Relaxed structures from a DFT study of Cu on Rh's site at the 1/2⟨110⟩ edge dislocation in Rh (Fm-3m)

They can include metastable forms and reference structures, such as a clean host or a free molecule. Learned potentials proposed many of the starting structures, and made any amorphous part.

The defect in the dipole's cell (CuRh743), relaxed in PBEsol with the first 502 atoms held:
744
Lattice="41.6992 0 0 0.0692 26.1953 2.3156 0 0 9.2623" pbc="T T T"
Rh 16.78 1.034 0.742
Rh 36.153 1.019 0.745
Rh 14 1.176 0.719
Rh 11.214 1.309 0.691
Rh 22.491 7.32 0.716
Rh 25.157 7.276 0.715
Rh 27.825 7.275 0.715
Rh 30.493 7.317 0.715
Rh 19.832 7.403 0.717
Rh 33.156 7.396 0.716
Rh 17.188 7.516 0.725
Rh 35.806 7.503 0.72
Rh 38.43 7.634 0.739
Rh 25.084 0.738 0.801
Rh 27.861 0.737 0.801
Rh 22.314 0.795 0.788
Rh 30.628 0.792 0.788
Rh 19.55 0.901 0.766
Rh 33.389 0.894 0.767
Rh 14.578 7.658 0.751
Rh 12.017 7.824 0.811
Rh 41.007 7.792 0.788
Rh 1.848 7.905 0.868
Rh 4.384 7.889 0.949
Rh 9.481 7.899 0.9
Rh 6.939 7.875 0.963
Rh 7.033 3.547 1.344
Rh 12.718 3.399 1.441
Rh 1.308 3.503 1.411
Rh 9.903 3.521 1.391
Rh 4.162 3.551 1.354
Rh 23.942 16.073 1.432
Rh 26.51 16.068 1.42
Rh 29.078 16.066 1.433
Rh 23.738 2.932 1.529
Rh 26.478 2.904 1.532
Rh 29.216 2.93 1.529
Rh 20.998 3.008 1.517
Rh 31.953 3.004 1.519
Rh 18.252 3.119 1.499
Rh 34.696 3.109 1.502
Rh 37.447 3.234 1.481
Rh 15.493 3.253 1.474
Rh 40.213 3.371 1.452
Rh 21.224 9.548 1.485
Rh 23.859 9.484 1.477
Rh 26.498 9.463 1.474
Rh 29.138 9.481 1.477
Rh 31.776 9.541 1.483
Rh 18.597 9.649 1.496
Rh 34.407 9.638 1.492
Rh 15.987 9.783 1.515
Rh 37.022 9.764 1.509
Rh 13.395 9.936 1.548
Rh 21.361 16.123 1.467
Rh 31.661 16.115 1.47
Rh 34.248 16.243 1.51
Rh 18.775 16.253 1.508
Rh 16.181 16.405 1.539
Rh 10.809 10.058 1.59
Rh 13.569 16.535 1.557
Rh 5.607 5.671 1.94
Rh 2.731 5.662 2.002
Rh 8.459 5.662 1.965
Rh 11.401 5.601 2.108
Rh 25.235 18.293 2.093
Rh 27.79 18.286 2.097
Rh 16.992 5.339 2.244
Rh 35.967 5.327 2.25
Rh 14.24 5.472 2.208
Rh 38.702 5.452 2.223
Rh 41.498 5.583 2.156
Rh 22.575 11.704 2.241
Rh 25.194 11.664 2.229
Rh 27.812 11.662 2.229
Rh 30.432 11.698 2.241
Rh 22.695 18.273 2.163
Rh 30.329 18.262 2.172
Rh 20.159 18.365 2.249
Rh 22.426 5.138 2.272
Rh 25.132 5.09 2.277
Rh 27.836 5.09 2.277
Rh 30.541 5.136 2.273
Rh 19.714 5.225 2.262
Rh 33.25 5.219 2.264
Rh 19.958 11.789 2.258
Rh 33.052 11.78 2.257
Rh 17.351 11.916 2.278
Rh 35.662 11.901 2.276
Rh 14.754 12.065 2.305
Rh 12.157 12.201 2.336
Rh 32.866 18.359 2.256
Rh 17.592 18.531 2.305
Rh 14.976 18.669 2.328
Rh 18.145 25.012 2.33
Rh 34.92 25 2.33
Rh 15.367 25.154 2.306
Rh 12.598 25.284 2.283
Rh 23.721 24.787 2.385
Rh 26.539 24.764 2.396
Rh 29.353 24.784 2.384
Rh 20.931 24.876 2.357
Rh 32.139 24.871 2.355
Rh 15.391 1.105 3.046
Rh 37.538 1.086 3.05
Rh 12.607 1.247 3.021
Rh 9.82 1.358 2.991
Rh 23.824 7.293 3.031
Rh 26.491 7.27 3.03
Rh 29.16 7.291 3.031
Rh 21.16 7.357 3.032
Rh 31.826 7.352 3.031
Rh 34.484 7.447 3.033
Rh 18.507 7.456 3.035
Rh 15.878 7.583 3.05
Rh 37.122 7.566 3.042
Rh 21.312 13.932 3.018
Rh 23.912 13.874 2.99
Rh 26.507 13.86 2.98
Rh 29.102 13.869 2.991
Rh 31.704 13.924 3.019
Rh 34.305 14.039 3.05
Rh 26.473 0.73 3.118
Rh 20.932 0.843 3.093
Rh 23.698 0.76 3.112
Rh 29.246 0.758 3.112
Rh 32.009 0.839 3.093
Rh 18.166 0.966 3.069
Rh 34.77 0.955 3.071
Rh 13.291 7.742 3.093
Rh 39.725 7.71 3.074
Rh 0.58 7.864 3.14
Rh 18.713 14.05 3.051
Rh 16.117 14.2 3.079
Rh 13.514 14.338 3.102
Rh 16.527 20.783 3.133
Rh 13.798 20.905 3.111
Rh 3.115 7.908 3.229
Rh 10.748 7.88 3.169
Rh 19.302 20.645 3.183
Rh 33.753 20.635 3.176
Rh 5.66 7.875 3.282
Rh 8.213 7.888 3.255
Rh 22.202 20.537 3.324
Rh 30.872 20.53 3.307
Rh 25.11 20.503 3.421
Rh 27.954 20.499 3.417
Rh 2.727 3.541 3.696
Rh 5.598 3.55 3.658
Rh 8.47 3.543 3.677
Rh 11.318 3.47 3.736
Rh 25.227 16.07 3.738
Rh 27.792 16.065 3.739
Rh 25.108 2.911 3.847
Rh 27.847 2.91 3.847
Rh 22.369 2.965 3.84
Rh 30.584 2.962 3.841
Rh 19.627 3.06 3.824
Rh 33.324 3.054 3.827
Rh 16.875 3.184 3.803
Rh 36.07 3.17 3.808
Rh 14.108 3.325 3.774
Rh 38.828 3.302 3.783
Rh 41.604 3.441 3.75
Rh 22.541 9.511 3.796
Rh 25.179 9.468 3.791
Rh 27.818 9.467 3.79
Rh 30.457 9.506 3.795
Rh 19.909 9.594 3.805
Rh 33.093 9.586 3.803
Rh 17.29 9.713 3.82
Rh 35.717 9.698 3.815
Rh 38.323 9.835 3.837
Rh 14.689 9.859 3.846
Rh 22.653 16.088 3.763
Rh 30.368 16.08 3.765
Rh 20.069 16.18 3.804
Rh 32.954 16.171 3.806
Rh 17.48 16.331 3.841
Rh 12.102 10.006 3.884
Rh 9.517 10.087 3.924
Rh 14.877 16.474 3.865
Rh 20.824 22.717 3.941
Rh 32.239 22.713 3.938
Rh 18.038 22.864 3.904
Rh 15.274 23.003 3.876
Rh 23.664 22.631 3.999
Rh 26.537 22.621 4.026
Rh 29.408 22.625 3.994
Rh 9.921 5.642 4.338
Rh 4.181 5.672 4.271
Rh 7.027 5.668 4.258
Rh 1.252 5.631 4.398
Rh 23.962 18.278 4.437
Rh 26.513 18.297 4.4
Rh 29.061 18.266 4.444
Rh 15.623 5.404 4.545
Rh 12.839 5.542 4.488
Rh 40.089 5.519 4.515
Rh 26.503 11.659 4.543
Rh 21.428 18.301 4.524
Rh 31.596 18.293 4.532
Rh 23.779 5.109 4.591
Rh 26.484 5.084 4.593
Rh 29.188 5.107 4.591
Rh 21.071 5.178 4.583
Rh 31.895 5.173 4.585
Rh 18.355 5.279 4.57
Rh 34.607 5.27 4.573
Rh 37.33 5.388 4.554
Rh 21.266 11.741 4.565
Rh 23.885 11.679 4.55
Rh 29.122 11.675 4.55
Rh 31.743 11.733 4.564
Rh 18.653 11.848 4.583
Rh 34.359 11.836 4.581
Rh 16.052 11.989 4.606
Rh 13.456 12.138 4.636
Rh 18.882 18.449 4.597
Rh 16.289 18.604 4.635
Rh 16.755 25.083 4.633
Rh 13.981 25.221 4.61
Rh 22.324 24.823 4.688
Rh 25.126 24.769 4.709
Rh 27.951 24.767 4.708
Rh 30.748 24.82 4.686
Rh 19.538 24.941 4.658
Rh 33.53 24.933 4.658
Rh 11.214 1.309 5.322
Rh 22.491 7.32 5.347
Rh 25.157 7.276 5.346
Rh 27.825 7.275 5.346
Rh 30.493 7.317 5.347
Rh 19.832 7.403 5.348
Rh 33.156 7.396 5.347
Rh 22.613 13.896 5.318
Rh 25.21 13.864 5.298
Rh 27.803 13.86 5.298
Rh 30.403 13.889 5.319
Rh 20.012 13.984 5.35
Rh 25.084 0.738 5.432
Rh 27.861 0.737 5.432
Rh 22.314 0.795 5.419
Rh 30.628 0.792 5.419
Rh 19.55 0.901 5.397
Rh 33.389 0.894 5.398
Rh 16.78 1.034 5.373
Rh 36.153 1.019 5.376
Rh 14 1.176 5.35
Rh 17.188 7.516 5.356
Rh 35.806 7.503 5.351
Rh 38.43 7.634 5.37
Rh 14.578 7.658 5.382
Rh 12.017 7.824 5.443
Rh 41.007 7.792 5.419
Rh 33.005 13.975 5.351
Rh 17.415 14.124 5.381
Rh 14.817 14.272 5.407
Rh 15.16 20.847 5.436
Rh 1.848 7.905 5.5
Rh 9.481 7.899 5.531
Rh 32.336 20.574 5.542
Rh 17.906 20.715 5.468
Rh 4.384 7.889 5.58
Rh 6.939 7.875 5.594
Rh 20.728 20.582 5.555
Rh 23.672 20.511 5.707
Rh 26.531 20.5 5.743
Rh 29.397 20.505 5.696
Rh 1.308 3.503 6.042
Rh 7.033 3.547 5.975
Rh 9.903 3.521 6.022
Rh 4.162 3.551 5.985
Rh 20.998 3.008 6.148
Rh 18.252 3.119 6.13
Rh 34.696 3.109 6.133
Rh 37.447 3.234 6.112
Rh 15.493 3.252 6.105
Rh 12.718 3.399 6.072
Rh 40.213 3.371 6.083
Rh 21.224 9.548 6.116
Rh 23.859 9.484 6.108
Rh 26.498 9.463 6.105
Rh 29.138 9.481 6.108
Rh 31.776 9.541 6.114
Rh 18.597 9.649 6.127
Rh 34.407 9.638 6.123
Rh 15.987 9.783 6.147
Rh 37.022 9.764 6.14
Rh 21.361 16.123 6.098
Rh 23.942 16.073 6.063
Rh 26.51 16.068 6.051
Rh 29.078 16.066 6.064
Rh 31.661 16.115 6.101
Rh 34.248 16.243 6.141
Rh 18.775 16.253 6.139
Rh 23.738 2.932 6.16
Rh 26.478 2.904 6.163
Rh 29.216 2.93 6.161
Rh 31.953 3.004 6.15
Rh 13.395 9.936 6.179
Rh 10.809 10.058 6.221
Rh 16.181 16.405 6.17
Rh 13.569 16.535 6.188
Rh 19.427 22.79 6.237
Rh 33.633 22.782 6.235
Rh 16.654 22.935 6.205
Rh 13.897 23.066 6.181
Rh 25.101 22.624 6.336
Rh 27.972 22.62 6.333
Rh 22.235 22.659 6.284
Rh 30.832 22.655 6.279
Rh 2.731 5.662 6.633
Rh 5.607 5.671 6.571
Rh 8.459 5.662 6.597
Rh 11.401 5.601 6.739
Rh 25.235 18.293 6.724
Rh 27.79 18.286 6.728
Rh 14.24 5.472 6.839
Rh 41.498 5.583 6.787
Rh 22.695 18.273 6.794
Rh 30.329 18.262 6.803
Rh 22.426 5.138 6.903
Rh 25.132 5.09 6.908
Rh 27.836 5.09 6.908
Rh 30.541 5.136 6.904
Rh 19.714 5.225 6.893
Rh 33.25 5.219 6.895
Rh 16.992 5.339 6.875
Rh 35.967 5.327 6.881
Rh 38.702 5.452 6.854
Rh 22.575 11.704 6.872
Rh 25.194 11.664 6.86
Rh 27.812 11.662 6.861
Rh 30.432 11.698 6.872
Rh 19.958 11.789 6.889
Rh 33.052 11.78 6.888
Rh 17.351 11.916 6.909
Rh 35.662 11.901 6.907
Rh 14.754 12.065 6.936
Rh 20.159 18.365 6.88
Rh 32.866 18.359 6.887
Rh 17.592 18.531 6.936
Rh 15.367 25.154 6.937
Rh 12.598 25.284 6.914
Rh 12.157 12.201 6.967
Rh 14.976 18.669 6.959
Rh 23.721 24.787 7.016
Rh 26.539 24.764 7.027
Rh 29.353 24.784 7.015
Rh 20.931 24.876 6.988
Rh 32.139 24.871 6.986
Rh 18.145 25.012 6.961
Rh 34.92 25 6.961
Rh 9.82 1.358 7.622
Rh 21.312 13.932 7.649
Rh 23.912 13.874 7.621
Rh 26.507 13.86 7.611
Rh 29.102 13.869 7.622
Rh 31.704 13.924 7.65
Rh 26.473 0.73 7.749
Rh 20.932 0.843 7.724
Rh 23.698 0.76 7.743
Rh 29.246 0.758 7.742
Rh 32.009 0.839 7.724
Rh 18.166 0.966 7.7
Rh 34.77 0.955 7.702
Rh 15.391 1.105 7.677
Rh 37.538 1.086 7.681
Rh 12.607 1.247 7.652
Rh 23.824 7.293 7.662
Rh 26.491 7.27 7.661
Rh 29.16 7.291 7.662
Rh 21.16 7.357 7.663
Rh 31.826 7.352 7.662
Rh 34.484 7.447 7.663
Rh 18.507 7.456 7.666
Rh 15.878 7.583 7.681
Rh 37.122 7.566 7.673
Rh 13.291 7.742 7.723
Rh 39.725 7.71 7.705
Rh 34.305 14.039 7.682
Rh 18.713 14.05 7.682
Rh 16.117 14.2 7.711
Rh 13.514 14.338 7.733
Rh 13.798 20.905 7.742
Rh 0.58 7.864 7.771
Rh 10.748 7.88 7.8
Rh 19.302 20.645 7.814
Rh 33.753 20.635 7.808
Rh 16.527 20.783 7.764
Rh 3.115 7.909 7.86
Rh 5.66 7.875 7.913
Rh 8.213 7.888 7.885
Rh 30.872 20.53 7.938
Rh 22.202 20.537 7.955
Rh 27.955 20.499 8.048
Rh 25.11 20.503 8.052
Rh 2.727 3.541 8.327
Rh 5.598 3.55 8.288
Rh 8.47 3.543 8.308
Rh 16.874 3.183 8.434
Rh 36.07 3.17 8.439
Rh 14.108 3.325 8.405
Rh 38.828 3.302 8.414
Rh 41.604 3.441 8.381
Rh 11.318 3.469 8.366
Rh 22.541 9.511 8.427
Rh 25.179 9.468 8.421
Rh 27.818 9.467 8.421
Rh 30.457 9.506 8.426
Rh 19.909 9.594 8.436
Rh 33.093 9.586 8.434
Rh 35.717 9.698 8.446
Rh 22.653 16.088 8.394
Rh 25.227 16.07 8.369
Rh 27.792 16.065 8.37
Rh 30.368 16.08 8.396
Rh 20.069 16.18 8.434
Rh 32.954 16.171 8.437
Rh 25.108 2.911 8.478
Rh 27.847 2.91 8.478
Rh 22.369 2.965 8.471
Rh 30.584 2.962 8.472
Rh 19.627 3.06 8.455
Rh 33.324 3.054 8.457
Rh 17.29 9.713 8.451
Rh 38.323 9.835 8.468
Rh 14.689 9.859 8.477
Rh 12.102 10.006 8.515
Rh 17.48 16.331 8.471
Rh 14.877 16.474 8.496
Rh 18.038 22.864 8.535
Rh 15.274 23.003 8.507
Rh 9.517 10.087 8.555
Rh 23.664 22.631 8.631
Rh 29.408 22.625 8.625
Rh 20.824 22.717 8.572
Rh 32.239 22.713 8.569
Rh 26.537 22.621 8.657
Rh 4.181 5.672 8.902
Rh 7.027 5.668 8.889
Rh 1.251 5.631 9.029
Rh 9.921 5.642 8.969
Rh 26.513 18.297 9.031
Rh 12.839 5.542 9.119
Rh 40.089 5.519 9.145
Rh 23.962 18.278 9.068
Rh 29.061 18.266 9.075
Rh 23.779 5.109 9.221
Rh 26.484 5.084 9.224
Rh 29.188 5.107 9.222
Rh 21.071 5.178 9.214
Rh 31.895 5.173 9.216
Rh 18.355 5.279 9.201
Rh 34.607 5.27 9.204
Rh 15.623 5.404 9.176
Rh 37.33 5.388 9.185
Rh 21.266 11.741 9.196
Rh 23.885 11.679 9.181
Rh 26.503 11.659 9.174
Rh 29.122 11.675 9.181
Rh 31.743 11.733 9.195
Rh 18.653 11.848 9.214
Rh 34.359 11.836 9.212
Rh 16.052 11.989 9.237
Rh 21.428 18.301 9.155
Rh 31.596 18.293 9.163
Rh 18.882 18.449 9.228
Rh 13.981 25.221 9.241
Rh 13.456 12.138 9.266
Rh 16.289 18.604 9.266
Rh 22.324 24.823 9.319
Rh 25.126 24.769 9.34
Rh 27.95 24.767 9.339
Rh 30.748 24.82 9.317
Rh 19.538 24.941 9.289
Rh 33.53 24.933 9.288
Rh 16.755 25.083 9.264
Rh 22.613 13.896 9.949
Rh 25.21 13.864 9.928
Rh 27.803 13.861 9.929
Rh 30.403 13.889 9.95
Rh 20.012 13.984 9.981
Rh 33.005 13.975 9.982
Rh 17.415 14.124 10.012
Rh 14.817 14.272 10.038
Rh 17.906 20.715 10.099
Rh 15.16 20.847 10.066
Rh 20.728 20.582 10.186
Rh 32.336 20.574 10.173
Rh 23.673 20.511 10.338
Rh 29.397 20.505 10.327
Rh 26.531 20.5 10.374
Rh 16.654 22.935 10.836
Rh 13.897 23.066 10.812
Rh 22.235 22.659 10.915
Rh 30.833 22.655 10.91
Rh 19.427 22.79 10.867
Rh 33.633 22.782 10.866
Rh 25.101 22.624 10.966
Rh 27.972 22.619 10.964
Rh 38.925 1.153 0.724
Rh 0.006 1.284 0.7
Rh 2.791 1.379 0.672
Rh 5.6 1.407 0.656
Rh 8.422 1.389 0.664
Rh 39.62 9.91 1.538
Rh 36.845 16.389 1.539
Rh 0.509 10.045 1.577
Rh 3.093 10.103 1.613
Rh 5.663 10.104 1.631
Rh 8.229 10.1 1.623
Rh 39.459 16.518 1.558
Rh 0.388 16.619 1.569
Rh 10.94 16.632 1.567
Rh 3.026 16.688 1.579
Rh 5.665 16.707 1.579
Rh 8.303 16.691 1.575
Rh 38.264 12.043 2.3
Rh 40.864 12.187 2.33
Rh 35.439 18.519 2.309
Rh 38.058 18.652 2.328
Rh 1.671 18.844 2.341
Rh 12.329 18.779 2.334
Rh 40.71 18.761 2.33
Rh 4.33 18.892 2.34
Rh 6.997 18.895 2.331
Rh 9.668 18.857 2.333
Rh 37.694 25.135 2.308
Rh 40.459 25.261 2.288
Rh 1.519 25.368 2.266
Rh 4.286 25.43 2.252
Rh 7.061 25.434 2.25
Rh 9.833 25.385 2.26
Rh 1.766 12.273 2.358
Rh 4.365 12.307 2.381
Rh 6.956 12.315 2.388
Rh 9.555 12.281 2.368
Rh 40.315 1.22 3.029
Rh 1.398 1.338 3.001
Rh 4.191 1.4 2.977
Rh 7.014 1.403 2.973
Rh 36.903 14.183 3.077
Rh 39.506 14.319 3.098
Rh 0.424 14.428 3.116
Rh 10.9 14.44 3.119
Rh 3.044 14.491 3.133
Rh 5.661 14.515 3.14
Rh 8.281 14.496 3.134
Rh 36.521 20.767 3.131
Rh 39.249 20.885 3.112
Rh 0.267 20.981 3.103
Rh 11.083 21.003 3.097
Rh 2.968 21.056 3.091
Rh 5.664 21.081 3.093
Rh 8.373 21.065 3.091
Rh 35.546 16.318 3.842
Rh 1.569 23.197 3.844
Rh 9.781 23.214 3.841
Rh 4.302 23.255 3.836
Rh 7.041 23.26 3.835
Rh 40.915 9.983 3.871
Rh 1.802 10.084 3.912
Rh 4.379 10.106 3.941
Rh 6.945 10.101 3.945
Rh 38.149 16.456 3.865
Rh 12.255 16.59 3.879
Rh 40.772 16.573 3.877
Rh 1.709 16.658 3.888
Rh 4.341 16.704 3.894
Rh 6.982 16.706 3.89
Rh 9.622 16.666 3.887
Rh 35.019 22.852 3.903
Rh 37.78 22.985 3.877
Rh 12.523 23.124 3.856
Rh 40.528 23.102 3.858
Rh 36.964 11.97 4.603
Rh 39.562 12.114 4.629
Rh 34.147 18.441 4.602
Rh 36.751 18.588 4.638
Rh 13.654 18.728 4.647
Rh 39.383 18.71 4.649
Rh 36.309 25.068 4.634
Rh 39.077 25.199 4.613
Rh 0.14 25.319 4.592
Rh 11.215 25.34 4.586
Rh 2.901 25.403 4.573
Rh 5.673 25.44 4.564
Rh 8.449 25.417 4.569
Rh 0.464 12.234 4.659
Rh 10.856 12.248 4.668
Rh 3.066 12.299 4.688
Rh 5.662 12.309 4.703
Rh 8.256 12.299 4.696
Rh 0.341 18.806 4.651
Rh 10.992 18.823 4.65
Cu 3.001 18.875 4.651
Rh 5.663 18.899 4.651
Rh 8.331 18.882 4.651
Rh 0.006 1.283 5.331
Rh 2.791 1.378 5.303
Rh 5.601 1.405 5.287
Rh 8.421 1.388 5.295
Rh 38.926 1.152 5.355
Rh 35.604 14.11 5.38
Rh 38.205 14.253 5.404
Rh 12.208 14.395 5.426
Rh 40.815 14.378 5.422
Rh 1.734 14.464 5.439
Rh 9.59 14.474 5.443
Rh 37.886 20.829 5.435
Rh 40.607 20.937 5.421
Rh 1.618 21.02 5.408
Rh 9.728 21.04 5.409
Rh 12.438 20.957 5.418
Rh 4.318 21.074 5.403
Rh 7.021 21.081 5.406
Rh 4.353 14.506 5.451
Rh 6.97 14.509 5.453
Rh 35.147 20.701 5.464
Rh 5.671 23.262 6.149
Rh 39.62 9.909 6.169
Rh 0.509 10.043 6.207
Rh 3.093 10.103 6.244
Rh 36.845 16.389 6.171
Rh 39.46 16.519 6.188
Rh 0.394 16.622 6.194
Rh 10.94 16.633 6.199
Rh 3.025 16.684 6.203
Rh 5.659 16.711 6.204
Rh 8.301 16.692 6.205
Rh 36.401 22.92 6.205
Rh 39.153 23.046 6.183
Rh 0.201 23.15 6.164
Rh 2.935 23.231 6.151
Rh 8.414 23.245 6.153
Rh 11.152 23.174 6.163
Rh 5.663 10.102 6.262
Rh 8.23 10.099 6.254
Rh 38.263 12.043 6.931
Rh 35.439 18.518 6.939
Rh 37.695 25.135 6.939
Rh 40.465 25.256 6.916
Rh 1.521 25.367 6.898
Rh 4.284 25.429 6.884
Rh 7.056 25.429 6.879
Rh 9.833 25.385 6.892
Rh 40.862 12.181 6.959
Rh 1.765 12.272 6.99
Rh 4.366 12.307 7.013
Rh 6.958 12.308 7.017
Rh 9.555 12.281 6.999
Rh 38.058 18.652 6.963
Rh 1.671 18.843 6.962
Rh 12.329 18.779 6.965
Rh 40.709 18.763 6.971
Rh 4.33 18.891 6.961
Rh 6.997 18.898 6.972
Rh 9.668 18.857 6.968
Rh 1.398 1.338 7.632
Rh 4.19 1.4 7.608
Rh 7.014 1.403 7.604
Rh 40.315 1.22 7.659
Rh 36.904 14.182 7.708
Rh 39.508 14.319 7.729
Rh 0.424 14.428 7.747
Rh 39.248 20.886 7.741
Rh 0.261 20.985 7.727
Rh 2.967 21.05 7.716
Rh 11.083 21.003 7.729
Rh 5.671 21.085 7.717
Rh 8.374 21.067 7.721
Rh 10.9 14.44 7.75
Rh 3.044 14.493 7.761
Rh 5.662 14.513 7.769
Rh 8.28 14.496 7.765
Rh 36.521 20.767 7.763
Rh 40.915 9.983 8.503
Rh 1.802 10.085 8.543
Rh 35.545 16.317 8.473
Rh 38.149 16.456 8.497
Rh 12.256 16.588 8.509
Rh 40.771 16.572 8.508
Rh 1.708 16.657 8.518
Rh 4.344 16.702 8.524
Rh 6.984 16.704 8.522
Rh 9.622 16.667 8.518
Rh 35.019 22.852 8.534
Rh 37.779 22.985 8.508
Rh 12.524 23.124 8.487
Rh 40.526 23.102 8.49
Rh 1.567 23.196 8.472
Rh 9.782 23.215 8.472
Rh 4.304 23.254 8.464
Rh 7.043 23.261 8.467
Rh 4.379 10.107 8.573
Rh 6.945 10.101 8.577
Rh 36.964 11.97 9.234
Rh 34.146 18.441 9.233
Rh 39.078 25.199 9.244
Rh 0.14 25.318 9.224
Rh 11.215 25.34 9.217
Rh 2.902 25.398 9.209
Rh 5.673 25.439 9.197
Rh 8.448 25.416 9.2
Rh 39.562 12.115 9.26
Rh 0.463 12.235 9.289
Rh 10.856 12.248 9.3
Rh 3.066 12.304 9.315
Rh 5.662 12.31 9.333
Rh 8.256 12.3 9.327
Rh 36.743 18.588 9.269
Rh 13.655 18.728 9.279
Rh 39.377 18.71 9.28
Rh 0.339 18.808 9.282
Rh 11 18.823 9.282
Rh 3 18.873 9.282
Rh 5.665 18.9 9.282
Rh 8.337 18.882 9.282
Rh 36.309 25.068 9.265
Rh 35.604 14.11 10.011
Rh 38.204 14.253 10.035
Rh 1.616 21.023 10.04
Rh 9.728 21.04 10.04
Rh 12.44 20.958 10.05
Rh 4.318 21.075 10.034
Rh 7.022 21.082 10.038
Rh 12.208 14.394 10.057
Rh 40.813 14.378 10.053
Rh 1.733 14.465 10.073
Rh 4.354 14.507 10.085
Rh 6.972 14.509 10.084
Rh 9.59 14.474 10.074
Rh 35.145 20.702 10.096
Rh 37.886 20.829 10.066
Rh 40.605 20.939 10.053
Rh 36.401 22.92 10.836
Rh 39.154 23.046 10.814
Rh 0.199 23.153 10.797
Rh 2.935 23.23 10.786
Rh 8.412 23.244 10.784
Rh 11.152 23.174 10.794
Rh 5.672 23.264 10.781
